Relaxed structures: Imm2 Cu2GeTe3(101) on Fm-3m Al(111)

1 cell of Cu2GeTe3(101) on 7 of Al(111), with [1-1-1] along [2-31]; the film is strained by +2.4% and +2.2% in the plane and −1.5% along its normal. The learned potential PET-MAD placed the film on the substrate, for up to three pairs of terminations. DFT then relaxed up to 6 Å on each side of the interface, with the rest of the substrate held and the rest of the film rigid, and the same atoms of each slab alone.

The strained slab of Imm2 Cu2GeTe3(101) alone (8 Cu, 4 Ge and 12 Te atoms), relaxed in r2SCAN+rVV10:
24
Lattice="-1.4063 7.3076 0 -5.6254 -4.8717 0 0 0 25.6" pbc="T T F"
Ge -4.225 2.443 7.08
Cu -5.656 -1.586 8.153
Cu -1.451 -0.815 8.152
Te -3.788 0.067 8.3
Te -2.41 4.04 8.299
Te -5.172 -4.05 8.352
Cu -3.739 -0.002 10.856
Cu -2.326 4.066 10.856
Ge -5.028 -4.1 10.995
Te -1.91 1.642 11.668
Te -3.175 -2.358 11.752
Te -6.055 0.695 11.76
Cu -3.236 -2.435 14.282
Cu -6.066 0.788 14.294
Ge -1.716 1.571 14.351
Te -4.197 2.432 15.043
Te -5.499 -1.585 15.147
Te -1.334 -0.918 15.155
Cu -5.524 -1.647 17.719
Cu -1.304 -0.834 17.724
Ge -4.089 2.402 17.769
Te -5.066 -4.078 18.51
Te -3.645 -0.066 18.546
Te -2.214 4.065 18.544
